Relaxed structures from a DFT study of an O vacancy in amorphous In-Zn oxide (In:Zn = 1:5)

They can include metastable forms and reference structures, such as a clean host or a free molecule. Learned potentials proposed many of the starting structures, and made any amorphous part.

A periodic cell (In12O77Zn60, charge +2), relaxed in r2SCAN:
149
Lattice="12.2896 0 0 0 12.2896 0 0 0 12.2896" pbc="T T T"
Zn 9.505 5.143 0.017
Zn 5.755 0.13 0.142
O 3.859 0.554 0.206
Zn 6.821 3.357 0.266
O 0.761 8.101 0.334
O 10.444 6.973 0.632
Zn 11.22 8.851 0.572
O 7.06 1.404 0.687
O 0.36 1.522 0.747
O 9.27 9.667 0.703
Zn 2.463 5.106 0.902
O 9.89 0.75 0.957
O 6.586 7.341 0.962
O 6.546 10.782 1.001
O 3.025 3.279 1.341
Zn 4.656 7.794 1.261
Zn 2.843 11.666 1.316
Zn 7.675 8.903 1.386
O 5.966 4.437 1.564
O 0.681 5.557 1.582
Zn 11.014 2.04 1.718
O 11.736 10.668 1.714
Zn 9.857 11.183 1.752
Zn 1.607 2.253 2.029
O 8.773 5.247 1.979
O 3.315 6.573 1.975
Zn 1.457 7.382 1.953
Zn 8.109 0.853 2.187
Zn 6.944 5.915 2.293
Zn 4.73 3.368 2.45
Zn 10.027 6.89 2.478
O 4.737 9.149 2.728
Zn 6.208 10.522 2.861
O 11.11 3.289 3.093
O 2.726 11.356 3.149
Zn 12.213 5.093 3.264
O 7.46 8.991 3.325
O 1.302 8.655 3.401
O 9.028 11.751 3.398
O 4.67 1.765 3.52
Zn 3.057 9.403 3.516
Zn 12.059 9.867 3.455
O 8.2 2.164 3.612
O 10.508 8.618 3.632
In 9.164 4.067 3.672
Zn 3.386 5.972 3.845
O 1.343 1.944 3.891
O 10.55 5.803 4.041
Zn 5.633 8.09 4.095
Zn 9.033 9.868 4.058
Zn 4.238 12.21 4.091
O 4.309 4.362 4.231
O 6.064 11.746 4.315
O 6.739 6.418 4.368
Zn 6.496 1.502 4.524
O 1.45 5.574 4.475
Zn 1.473 12.266 4.464
Zn 9.284 0.812 4.823
Zn 12.024 2.69 4.764
In 3.241 2.619 4.932
O 3.617 7.693 4.904
Zn 1.672 7.564 4.984
O 0.18 10.942 5.139
Zn 10.88 7.454 5.174
O 3.047 0.566 5.529
In 6.057 4.707 5.465
O 10.851 1.505 5.739
O 8.266 4.117 5.689
O 5.968 9.013 5.862
O 5.81 2.646 6.031
In 7.711 7.815 5.96
O 8.646 9.787 5.958
O 7.808 0.684 6.064
O 11.533 4.104 6.157
O 0.225 7.563 6.222
In 6.777 11.051 6.253
Zn 11.71 12.233 6.444
O 2.173 3.434 6.524
Zn 9.798 5.075 6.471
In 0.929 5.27 6.517
O 9.547 7.001 6.518
Zn 4.224 8.611 6.649
Zn 0.611 9.5 6.551
O 2.593 9.751 6.724
O 5.034 5.636 7.003
Zn 2.818 11.713 7.093
In 7.748 2.473 7.233
O 4.95 11.759 7.206
Zn 5.009 1.373 7.374
Zn 11.043 2.752 7.528
O 1.037 0.504 7.591
Zn 3.608 4.545 7.596
Zn 9.418 10.211 7.7
O 7.351 7.324 8.041
O 10.623 11.678 7.953
O 2.096 5.653 8.144
O 7.511 10.635 8.268
In 1.932 2.25 8.384
O 3.998 2.746 8.415
O 9.454 2.325 8.531
O 9.993 5.021 8.481
Zn 6.191 5.825 8.532
O 0.365 9.792 8.476
O 7.06 4.08 8.63
O 4.768 8.969 8.607
O 6.553 1.418 8.684
Zn 2.315 9.497 8.702
In 9.262 6.928 8.859
Zn 6.723 8.96 8.878
O 0.104 3.195 8.956
Zn 4.747 10.941 8.971
Zn 0.156 11.646 8.986
O 9.823 8.886 9.164
O 2.837 11.384 9.163
Zn 10 0.641 9.294
Zn 5.709 2.922 9.529
Zn 7.121 12.107 9.504
Zn 11.559 4.909 9.62
Zn 8.678 4.022 9.752
Zn 11.785 8.647 9.768
Zn 1.72 6.352 9.89
O 2.352 8.182 10.048
O 12.053 6.731 10.146
Zn 4.273 7.903 10.196
O 5.5 6.402 10.313
O 11.742 0.567 10.443
O 2.156 1.895 10.568
O 5.608 11.504 10.616
O 8.768 12.109 10.588
O 8.606 5.998 10.696
O 7.281 8.928 10.797
Zn 2.846 12.272 10.834
In 9.136 10.009 10.909
In 0.178 2.502 11.062
Zn 4.44 5.054 11.116
O 11.287 10.023 11.175
O 5.184 3.297 11.312
O 2.587 5.257 11.273
Zn 7.118 6.987 11.39
O 11.416 4.275 11.523
O 8.553 3.326 11.589
Zn 5.785 9.872 11.728
Zn 8.707 1.384 11.788
Zn 2.16 9.104 11.786
Zn 3.531 2.438 11.911
O 4.17 8.831 11.976
O 1.829 11.045 12.078
Zn 12.113 6.218 12.164
In 12.118 11.724 12.218

A periodic cell (In12O77Zn60, charge +2), relaxed in HSE06:
149
Lattice="12.2896 0 0 0 12.2896 0 0 0 12.2896" pbc="T T T"
Zn 9.49 5.152 0.024
Zn 5.757 0.123 0.143
O 3.86 0.551 0.212
Zn 6.804 3.34 0.259
O 0.756 8.107 0.336
O 10.442 6.965 0.643
Zn 11.21 8.849 0.565
O 7.057 1.397 0.686
O 0.36 1.514 0.738
O 9.267 9.681 0.694
Zn 2.46 5.11 0.9
O 9.866 0.776 0.976
O 6.589 7.342 0.959
O 6.518 10.768 1.005
O 3.02 3.281 1.341
Zn 4.658 7.805 1.264
Zn 2.862 11.638 1.31
Zn 7.659 8.928 1.375
O 5.97 4.423 1.57
O 0.682 5.56 1.583
Zn 11.026 2.055 1.698
O 11.739 10.687 1.707
Zn 9.865 11.199 1.744
Zn 1.465 7.383 1.943
Zn 1.602 2.253 2.017
O 8.772 5.243 2.004
O 3.32 6.57 1.979
Zn 8.131 0.886 2.19
Zn 6.944 5.908 2.279
Zn 4.715 3.383 2.464
Zn 10.02 6.891 2.49
O 4.74 9.138 2.74
Zn 6.205 10.513 2.873
O 11.107 3.289 3.096
O 2.755 11.349 3.15
Zn 12.211 5.095 3.262
O 7.464 8.99 3.317
O 1.309 8.655 3.39
Zn 12.065 9.863 3.446
O 9.038 11.747 3.396
O 4.667 1.784 3.546
O 8.206 2.176 3.622
O 10.51 8.623 3.634
Zn 3.068 9.394 3.55
In 9.174 4.071 3.685
O 1.344 1.943 3.88
Zn 3.392 5.977 3.853
O 10.554 5.801 4.044
Zn 5.653 8.094 4.102
Zn 9.027 9.868 4.062
Zn 4.244 12.232 4.107
O 4.303 4.361 4.253
O 6.066 11.749 4.319
O 6.739 6.416 4.391
Zn 1.491 12.259 4.45
Zn 6.504 1.508 4.538
O 1.45 5.568 4.481
Zn 9.276 0.81 4.825
Zn 12.013 2.678 4.76
In 3.217 2.621 4.922
O 3.605 7.7 4.909
Zn 1.654 7.551 4.963
O 0.193 10.945 5.135
Zn 10.87 7.453 5.178
O 3.043 0.581 5.536
In 6.059 4.707 5.471
O 10.857 1.493 5.737
O 8.274 4.12 5.685
O 5.975 9.015 5.868
O 5.842 2.66 6.041
In 7.706 7.817 5.977
O 8.636 9.78 5.962
O 7.808 0.684 6.073
O 11.531 4.106 6.16
O 0.224 7.565 6.212
In 6.777 11.056 6.251
Zn 11.719 12.228 6.442
O 2.165 3.424 6.514
Zn 9.794 5.081 6.483
In 0.926 5.255 6.506
O 9.534 7.005 6.519
Zn 4.226 8.626 6.646
Zn 0.619 9.493 6.556
O 2.594 9.756 6.728
O 5.04 5.613 7.009
Zn 2.819 11.714 7.093
In 7.75 2.473 7.238
O 4.955 11.764 7.195
Zn 5.023 1.379 7.362
Zn 11.049 2.748 7.524
O 1.04 0.51 7.598
Zn 3.597 4.537 7.579
Zn 9.41 10.208 7.703
O 10.627 11.669 7.948
O 7.357 7.324 8.046
O 2.073 5.628 8.131
O 7.505 10.64 8.257
In 1.926 2.251 8.381
O 3.98 2.734 8.401
O 9.455 2.321 8.517
O 9.99 5.035 8.493
Zn 6.198 5.823 8.53
O 0.364 9.787 8.479
O 7.059 4.074 8.632
O 4.776 8.977 8.61
O 6.556 1.42 8.679
Zn 2.312 9.512 8.707
In 9.254 6.928 8.867
Zn 6.73 8.964 8.876
O 0.106 3.179 8.957
Zn 4.746 10.947 8.958
Zn 0.153 11.645 8.978
O 9.813 8.877 9.174
O 2.843 11.391 9.166
Zn 10.002 0.633 9.282
Zn 5.694 2.917 9.512
Zn 7.121 12.107 9.501
Zn 11.549 4.896 9.636
Zn 8.667 4.03 9.756
Zn 11.78 8.639 9.765
Zn 1.724 6.351 9.876
O 2.357 8.179 10.034
O 12.06 6.719 10.151
Zn 4.273 7.908 10.19
O 5.498 6.404 10.306
O 11.745 0.554 10.457
O 2.154 1.897 10.564
O 5.607 11.509 10.608
O 8.772 12.109 10.58
O 8.603 6.01 10.697
O 7.289 8.943 10.795
Zn 2.847 12.277 10.838
In 9.14 10.016 10.911
In 0.182 2.483 11.053
Zn 4.447 5.057 11.118
O 11.279 10.021 11.175
O 5.174 3.297 11.297
O 2.601 5.28 11.277
Zn 7.109 7.003 11.38
O 11.429 4.242 11.525
O 8.547 3.333 11.591
Zn 5.779 9.879 11.713
Zn 8.698 1.385 11.793
Zn 2.161 9.088 11.774
Zn 3.531 2.434 11.914
O 4.171 8.827 11.971
O 1.836 11.037 12.075
Zn 12.109 6.217 12.168
In 12.139 11.702 12.209

A periodic cell (In12O77Zn60, charge +2), relaxed in r2SCAN:
149
Lattice="12.2896 0 0 0 12.2896 0 0 0 12.2896" pbc="T T T"
Zn 9.498 5.152 0.025
Zn 5.786 0.13 0.137
O 3.887 0.552 0.21
Zn 6.836 3.333 0.293
O 0.761 8.113 0.315
O 10.426 7.004 0.61
Zn 11.22 8.87 0.57
O 7.113 1.377 0.688
O 9.253 9.684 0.711
O 0.526 1.466 0.798
Zn 2.377 5.167 0.827
O 9.989 0.779 0.985
O 6.565 7.322 0.971
O 6.518 10.764 0.995
O 2.985 3.388 1.186
Zn 4.636 7.81 1.266
Zn 2.876 11.665 1.346
Zn 7.64 8.922 1.377
O 0.64 5.625 1.587
O 11.746 10.639 1.721
Zn 9.88 11.189 1.748
Zn 11.216 2.019 1.761
O 6.111 4.265 1.774
O 8.784 5.281 1.969
O 3.302 6.574 1.964
Zn 1.442 7.419 1.955
Zn 1.963 2.04 2.102
Zn 8.2 0.877 2.173
Zn 6.944 5.91 2.297
Zn 4.612 3.388 2.402
Zn 10.046 6.898 2.465
O 4.715 9.166 2.734
Zn 6.161 10.556 2.861
O 3.835 1.761 3.124
O 11.084 3.317 3.09
O 2.708 11.33 3.183
Zn 12.21 5.07 3.256
O 7.419 9.036 3.318
O 1.289 8.648 3.426
O 9.053 11.737 3.408
Zn 12.051 9.864 3.476
O 8.291 2.133 3.63
In 9.155 4.084 3.65
O 10.495 8.616 3.635
Zn 3.047 9.406 3.568
Zn 3.375 5.954 3.826
O 1.158 1.881 3.908
O 10.544 5.81 4.037
Zn 4.194 0.069 4.058
Zn 5.631 8.088 4.074
Zn 9.018 9.848 4.057
O 4.259 4.309 4.231
O 6.02 11.883 4.26
O 6.727 6.417 4.37
O 1.445 5.534 4.482
Zn 1.448 12.258 4.477
Zn 6.737 1.415 4.613
Zn 9.381 0.743 4.839
Zn 11.926 2.71 4.782
In 3.003 2.669 4.895
O 3.611 7.676 4.902
Zn 1.664 7.53 4.982
Zn 10.856 7.443 5.173
O 0.159 10.931 5.166
In 6.042 4.656 5.408
O 3.04 0.631 5.564
O 8.243 4.095 5.68
O 10.841 1.505 5.824
O 5.952 9.03 5.84
O 5.825 2.558 5.891
In 7.684 7.803 5.974
O 8.627 9.78 5.964
O 7.897 0.621 6.108
O 11.483 4.115 6.183
O 0.208 7.551 6.216
In 6.766 11.036 6.255
Zn 9.752 5.069 6.488
In 0.868 5.296 6.531
O 9.527 6.996 6.525
Zn 11.725 12.227 6.487
O 2.093 3.46 6.566
Zn 4.21 8.619 6.637
Zn 0.601 9.485 6.557
O 2.584 9.758 6.706
O 5.058 5.58 6.97
Zn 2.81 11.716 7.085
In 7.77 2.457 7.246
O 4.95 11.748 7.166
Zn 4.975 1.379 7.287
O 1.039 0.49 7.617
Zn 11.048 2.763 7.577
Zn 3.576 4.568 7.561
Zn 9.404 10.223 7.707
O 10.624 11.671 7.992
O 2.113 5.744 8.081
O 7.343 7.321 8.051
O 7.498 10.636 8.278
In 1.934 2.237 8.394
O 4.004 2.76 8.36
O 9.982 5.019 8.498
Zn 6.192 5.806 8.509
O 0.369 9.793 8.481
O 6.517 1.406 8.63
O 9.449 2.324 8.569
O 7.063 4.059 8.614
O 4.768 8.97 8.591
Zn 2.324 9.517 8.693
In 9.262 6.933 8.875
Zn 6.721 8.956 8.893
Zn 4.771 10.95 8.943
O 0.117 3.197 8.99
Zn 0.157 11.641 9.024
O 9.811 8.896 9.174
O 2.864 11.391 9.156
Zn 10.029 0.649 9.33
Zn 5.693 2.908 9.503
Zn 7.134 12.133 9.502
Zn 11.541 4.888 9.652
Zn 8.661 4.026 9.767
Zn 1.679 6.394 9.829
Zn 11.773 8.668 9.776
O 2.348 8.202 10.034
O 12.017 6.739 10.127
Zn 4.263 7.891 10.174
O 5.49 6.389 10.287
O 11.768 0.586 10.479
O 2.2 1.88 10.546
O 5.612 11.518 10.601
O 8.767 12.128 10.605
O 8.588 5.996 10.701
O 7.277 8.926 10.809
Zn 2.888 12.25 10.843
In 9.132 10.024 10.92
Zn 4.382 5.039 11.034
In 0.25 2.506 11.122
O 2.548 5.303 11.198
O 11.287 10.052 11.18
O 5.222 3.33 11.302
Zn 7.093 6.982 11.389
O 8.566 3.339 11.608
O 11.449 4.267 11.551
Zn 5.765 9.879 11.706
Zn 8.785 1.405 11.815
Zn 2.17 9.106 11.778
Zn 3.566 2.436 11.882
O 4.174 8.816 11.958
O 1.868 11.039 12.095
Zn 12.095 6.248 12.15
In 12.163 11.732 12.249

A periodic cell (In12O77Zn60, charge +2), relaxed in HSE06:
149
Lattice="12.2896 0 0 0 12.2896 0 0 0 12.2896" pbc="T T T"
Zn 9.476 5.16 0.037
Zn 5.785 0.125 0.141
O 3.884 0.552 0.21
Zn 6.816 3.317 0.282
O 0.757 8.121 0.321
O 10.422 6.998 0.624
Zn 11.212 8.87 0.567
O 7.11 1.373 0.69
O 9.247 9.701 0.703
O 0.525 1.456 0.787
Zn 2.376 5.169 0.825
O 9.968 0.803 1.001
O 6.57 7.326 0.973
O 6.485 10.755 1.003
O 2.979 3.39 1.182
Zn 4.639 7.818 1.27
Zn 2.888 11.637 1.331
Zn 7.628 8.944 1.374
O 0.642 5.627 1.584
Zn 11.227 2.029 1.747
O 11.749 10.657 1.714
Zn 9.888 11.204 1.742
O 6.093 4.27 1.752
Zn 1.453 7.415 1.946
O 8.78 5.273 1.997
O 3.309 6.57 1.97
Zn 1.959 2.048 2.098
Zn 8.221 0.912 2.177
Zn 6.94 5.899 2.285
Zn 4.595 3.41 2.41
Zn 10.038 6.899 2.478
O 4.719 9.153 2.749
Zn 6.16 10.547 2.877
O 3.83 1.776 3.134
O 11.085 3.315 3.095
Zn 12.21 5.071 3.249
O 2.73 11.327 3.175
O 7.425 9.037 3.318
O 1.299 8.648 3.416
O 9.065 11.737 3.407
Zn 12.059 9.859 3.468
O 8.295 2.149 3.641
O 10.498 8.622 3.64
Zn 3.055 9.403 3.589
In 9.17 4.088 3.667
Zn 3.382 5.954 3.835
O 1.16 1.882 3.903
O 10.551 5.807 4.038
Zn 4.196 0.087 4.057
Zn 5.644 8.089 4.087
Zn 9.016 9.853 4.063
O 4.261 4.306 4.252
O 6.02 11.889 4.264
O 6.725 6.413 4.392
O 1.445 5.529 4.484
Zn 1.467 12.256 4.461
Zn 6.749 1.414 4.626
Zn 9.375 0.744 4.844
Zn 11.921 2.7 4.782
In 2.99 2.667 4.888
O 3.606 7.675 4.912
Zn 1.655 7.52 4.963
Zn 10.85 7.44 5.176
O 0.175 10.934 5.161
In 6.045 4.657 5.42
O 3.044 0.64 5.566
O 8.249 4.098 5.681
O 10.851 1.492 5.82
O 5.963 9.032 5.849
O 5.854 2.571 5.901
In 7.685 7.809 5.988
O 8.618 9.777 5.968
O 7.897 0.62 6.117
O 11.48 4.121 6.187
O 0.211 7.55 6.205
In 6.767 11.039 6.258
Zn 9.746 5.074 6.505
In 0.864 5.285 6.516
O 9.516 7 6.523
Zn 11.738 12.221 6.484
O 2.084 3.449 6.551
Zn 4.215 8.629 6.639
Zn 0.611 9.478 6.559
O 2.587 9.759 6.71
O 5.063 5.556 6.98
Zn 2.815 11.715 7.081
O 4.957 11.751 7.159
Zn 4.986 1.382 7.276
In 7.768 2.456 7.252
Zn 3.562 4.561 7.547
O 1.046 0.494 7.621
Zn 11.052 2.759 7.571
Zn 9.398 10.222 7.712
O 10.629 11.665 7.984
O 2.084 5.712 8.073
O 7.351 7.321 8.053
O 3.983 2.747 8.345
O 7.493 10.64 8.271
In 1.925 2.24 8.387
O 9.977 5.034 8.514
Zn 6.2 5.806 8.51
O 0.365 9.789 8.482
O 6.52 1.406 8.625
O 9.449 2.319 8.552
O 7.061 4.053 8.615
O 4.779 8.976 8.597
Zn 2.318 9.532 8.698
In 9.254 6.933 8.888
Zn 6.729 8.959 8.893
Zn 4.768 10.953 8.935
O 0.117 3.18 8.987
Zn 0.154 11.64 9.013
O 9.801 8.887 9.185
O 2.869 11.396 9.155
Zn 10.029 0.641 9.317
Zn 5.676 2.902 9.482
Zn 7.132 12.132 9.5
Zn 11.535 4.875 9.667
Zn 8.651 4.032 9.77
Zn 1.685 6.392 9.82
Zn 11.767 8.66 9.774
O 2.352 8.201 10.02
O 12.025 6.728 10.133
Zn 4.262 7.897 10.172
O 5.49 6.394 10.282
O 11.77 0.572 10.488
O 2.191 1.883 10.537
O 5.612 11.522 10.596
O 8.771 12.127 10.598
O 8.583 6.008 10.706
O 7.284 8.942 10.809
Zn 2.884 12.258 10.841
In 9.135 10.03 10.923
Zn 4.398 5.044 11.045
In 0.249 2.486 11.109
O 2.571 5.332 11.204
O 11.279 10.05 11.181
O 5.208 3.323 11.283
Zn 7.085 7.001 11.384
O 8.558 3.345 11.608
O 11.465 4.232 11.551
Zn 5.76 9.886 11.696
Zn 8.775 1.406 11.82
Zn 2.168 9.09 11.766
Zn 3.558 2.433 11.88
O 4.174 8.813 11.957
O 1.871 11.03 12.084
Zn 12.088 6.249 12.155
In 12.18 11.714 12.24

A periodic cell (In12O77Zn60, charge +2), relaxed in r2SCAN:
149
Lattice="12.2896 0 0 0 12.2896 0 0 0 12.2896" pbc="T T T"
Zn 9.457 4.8 0.011
Zn 6.749 3.193 0.198
O 0.828 8.117 0.426
O 7.086 1.289 0.69
O 10.309 7.311 0.702
Zn 11.347 8.944 0.739
O 0.498 1.387 0.758
Zn 2.206 5.17 0.801
O 8.872 10.03 0.767
O 9.924 0.84 1.043
O 6.613 7.286 1.046
O 2.834 3.389 1.136
O 5.357 10.992 1.137
Zn 3.386 11.509 1.151
O 5.754 4.507 1.261
Zn 4.629 7.662 1.347
Zn 7.858 8.66 1.522
O 0.482 5.676 1.576
Zn 11.261 1.982 1.784
O 11.751 10.636 1.773
Zn 9.919 11.267 1.778
O 8.742 5.099 1.911
Zn 2.031 1.849 2.005
O 3.232 6.473 2.031
Zn 1.429 7.376 2.091
Zn 8.194 0.908 2.209
Zn 4.492 3.497 2.3
Zn 6.906 5.768 2.262
Zn 10.05 6.8 2.463
Zn 6.079 10.41 2.823
O 4.669 8.931 2.891
O 2.705 11.469 3.008
O 3.832 1.815 3.065
O 11.031 3.256 3.12
Zn 12.191 4.94 3.236
Zn 2.974 9.601 3.196
O 7.423 9.087 3.34
O 9.078 11.769 3.45
Zn 12.066 9.824 3.542
O 1.381 8.655 3.552
O 8.158 2.148 3.663
In 9.137 4.038 3.709
O 10.506 8.626 3.681
O 1.103 1.812 3.839
Zn 3.211 5.843 3.89
Zn 4.19 0.126 3.996
O 10.518 5.78 4.005
Zn 9.037 9.89 4.08
O 4.343 4.268 4.199
Zn 5.489 7.878 4.248
O 6.757 6.291 4.319
O 5.968 11.776 4.271
O 1.477 5.008 4.377
Zn 1.448 12.236 4.436
Zn 6.675 1.306 4.656
In 2.879 2.737 4.794
Zn 11.955 2.714 4.806
Zn 9.349 0.737 4.887
Zn 10.966 7.397 5.14
O 3.739 7.22 5.202
O 0.117 10.947 5.17
Zn 2.097 8.148 5.361
O 3.037 0.646 5.526
In 6.037 4.621 5.474
O 8.27 4.085 5.734
O 10.801 1.549 5.842
O 5.869 2.533 5.953
In 7.809 7.751 6
O 5.998 8.782 5.95
O 8.629 9.753 5.98
O 7.86 0.52 6.124
O 0.361 7.509 6.097
O 11.527 4.148 6.194
In 6.697 10.9 6.244
In 0.956 5.364 6.409
Zn 9.786 5.055 6.524
O 9.648 6.99 6.548
Zn 11.701 12.273 6.474
O 2.107 3.454 6.578
Zn 0.372 9.533 6.635
O 2.403 9.668 6.632
Zn 4.617 7.685 6.947
Zn 2.8 11.615 6.993
O 5.099 5.639 7.109
In 7.751 2.365 7.244
O 4.903 11.644 7.16
Zn 4.926 1.294 7.258
O 1.031 0.445 7.581
Zn 11.02 2.806 7.572
Zn 3.579 4.527 7.635
Zn 9.367 10.181 7.749
O 10.639 11.595 7.961
O 2.129 5.745 8.079
O 7.406 7.235 8.111
In 1.882 2.225 8.329
O 3.984 2.704 8.326
O 7.446 10.526 8.277
O 9.995 4.977 8.541
O 6.476 1.321 8.61
O 9.446 2.256 8.558
O 7.072 3.97 8.61
O 4.779 8.73 8.639
Zn 2.333 9.336 8.589
O 0.341 9.704 8.556
Zn 6.279 5.715 8.697
Zn 4.721 10.768 8.91
O 0.06 3.176 9.008
In 9.303 6.882 8.971
Zn 6.739 8.857 8.991
Zn 0.209 11.586 8.998
O 2.823 11.259 9.09
Zn 10.031 0.567 9.296
O 9.804 8.861 9.258
Zn 5.646 2.844 9.459
Zn 7.081 12.045 9.468
Zn 8.688 3.906 9.722
Zn 11.563 4.866 9.705
Zn 1.779 6.279 9.904
Zn 11.776 8.63 9.897
O 2.364 8.132 10.035
O 12.066 6.685 10.241
Zn 4.259 7.691 10.281
O 2.076 1.863 10.437
O 5.598 6.295 10.446
O 11.752 0.456 10.476
O 8.74 12.065 10.549
O 5.575 11.401 10.573
Zn 2.856 12.244 10.726
O 8.662 5.923 10.799
O 7.237 8.918 10.918
In 9.118 9.994 10.996
In 0.133 2.403 11.088
O 5.188 3.196 11.239
O 2.81 5.343 11.277
O 11.264 9.987 11.315
O 8.488 3.187 11.535
Zn 7.191 6.966 11.469
O 11.331 4.173 11.592
Zn 3.386 2.595 11.717
Zn 4.702 5.057 11.658
Zn 8.761 1.274 11.803
Zn 2.226 9.027 11.78
Zn 5.704 9.858 11.822
O 4.193 8.637 12.026
O 1.999 10.96 12.072
Zn 5.652 0.294 12.245
Zn 11.927 6.373 12.216
O 3.773 0.745 12.284
In 0.033 11.65 12.265

A periodic cell (In12O77Zn60, charge +2), relaxed in HSE06:
149
Lattice="12.2896 0 0 0 12.2896 0 0 0 12.2896" pbc="T T T"
Zn 9.446 4.746 0.008
Zn 6.72 3.171 0.182
O 0.824 8.148 0.452
O 7.075 1.281 0.697
O 0.497 1.383 0.75
O 10.299 7.351 0.722
Zn 2.209 5.17 0.803
Zn 11.338 8.98 0.759
O 8.873 10.056 0.762
O 6.624 7.285 1.05
O 9.908 0.868 1.051
O 2.832 3.386 1.137
O 5.358 10.974 1.141
Zn 3.388 11.496 1.137
O 5.751 4.489 1.256
Zn 4.636 7.667 1.355
Zn 7.875 8.665 1.513
O 0.474 5.68 1.553
Zn 11.263 2.004 1.761
O 11.754 10.672 1.778
Zn 9.92 11.294 1.778
O 8.75 5.074 1.915
Zn 2.025 1.866 2.019
O 3.236 6.47 2.037
Zn 1.437 7.368 2.098
Zn 8.204 0.938 2.214
Zn 6.908 5.746 2.243
Zn 4.48 3.505 2.307
Zn 10.039 6.788 2.46
Zn 6.082 10.401 2.836
O 4.681 8.921 2.905
O 2.719 11.453 2.998
O 3.848 1.81 3.072
O 11.042 3.258 3.125
Zn 12.182 4.958 3.223
Zn 2.989 9.589 3.222
O 7.44 9.087 3.328
Zn 12.083 9.83 3.545
O 9.09 11.779 3.456
O 1.392 8.653 3.557
O 8.163 2.164 3.671
In 9.151 4.04 3.718
O 10.519 8.646 3.686
O 1.135 1.827 3.853
Zn 3.207 5.839 3.905
Zn 4.198 0.11 3.979
O 10.505 5.781 3.999
Zn 9.039 9.898 4.082
O 4.32 4.253 4.219
O 6.739 6.255 4.293
Zn 5.516 7.862 4.25
O 5.979 11.778 4.279
O 1.433 5.116 4.386
Zn 1.466 12.236 4.421
Zn 6.685 1.312 4.662
In 2.924 2.686 4.816
Zn 11.967 2.718 4.806
Zn 9.35 0.751 4.893
Zn 10.961 7.396 5.131
O 3.745 7.231 5.204
O 0.139 10.955 5.172
Zn 2.081 8.116 5.368
O 3.054 0.618 5.525
In 6.033 4.624 5.465
O 8.269 4.085 5.73
O 10.824 1.543 5.834
O 5.868 2.544 5.946
O 6.024 8.778 5.948
In 7.825 7.783 6.041
O 8.627 9.774 5.986
O 7.859 0.536 6.13
O 0.343 7.518 6.111
O 11.512 4.16 6.197
In 6.708 10.913 6.247
In 0.932 5.362 6.406
O 2.095 3.443 6.543
Zn 9.769 5.067 6.538
O 9.636 6.997 6.533
Zn 11.721 12.274 6.474
Zn 0.384 9.526 6.64
O 2.408 9.646 6.639
Zn 4.626 7.699 6.936
Zn 2.811 11.592 6.994
O 5.102 5.631 7.099
In 7.742 2.376 7.243
O 4.922 11.64 7.159
Zn 4.939 1.29 7.255
O 1.044 0.452 7.59
Zn 11.024 2.807 7.562
Zn 3.565 4.529 7.6
Zn 9.366 10.191 7.761
O 10.643 11.601 7.954
O 2.094 5.708 8.072
O 7.426 7.237 8.129
In 1.873 2.236 8.318
O 3.963 2.699 8.297
O 7.443 10.527 8.272
O 9.44 2.26 8.535
O 6.478 1.328 8.604
O 7.062 3.969 8.602
O 9.987 4.997 8.554
O 4.797 8.724 8.642
Zn 2.318 9.347 8.604
O 0.334 9.709 8.563
Zn 6.282 5.72 8.683
Zn 4.729 10.758 8.904
O 0.061 3.166 9.002
In 9.298 6.879 9.016
Zn 6.752 8.859 9.004
Zn 0.202 11.593 8.991
O 2.84 11.253 9.085
Zn 10.029 0.57 9.284
O 9.795 8.854 9.274
Zn 5.624 2.846 9.434
Zn 7.08 12.047 9.463
Zn 8.676 3.895 9.71
Zn 11.538 4.845 9.739
Zn 1.77 6.275 9.893
Zn 11.766 8.635 9.9
O 2.364 8.123 10.031
O 12.055 6.675 10.258
Zn 4.26 7.694 10.282
O 2.07 1.861 10.423
O 5.599 6.292 10.437
O 11.752 0.444 10.484
O 8.744 12.065 10.538
O 5.587 11.393 10.569
Zn 2.851 12.245 10.719
O 8.665 5.919 10.817
O 7.255 8.919 10.927
In 9.122 10.006 11.006
In 0.134 2.376 11.07
O 5.167 3.19 11.217
O 2.802 5.352 11.277
O 11.258 9.997 11.321
O 8.456 3.171 11.515
Zn 7.183 6.962 11.472
O 11.303 4.091 11.586
Zn 4.689 5.045 11.623
Zn 3.378 2.578 11.723
Zn 8.742 1.264 11.81
Zn 2.227 9.017 11.777
Zn 5.704 9.854 11.817
O 4.194 8.632 12.027
O 1.995 10.957 12.058
Zn 11.927 6.448 12.23
Zn 5.649 0.272 12.257
O 3.775 0.733 12.278
In 0.046 11.648 12.265
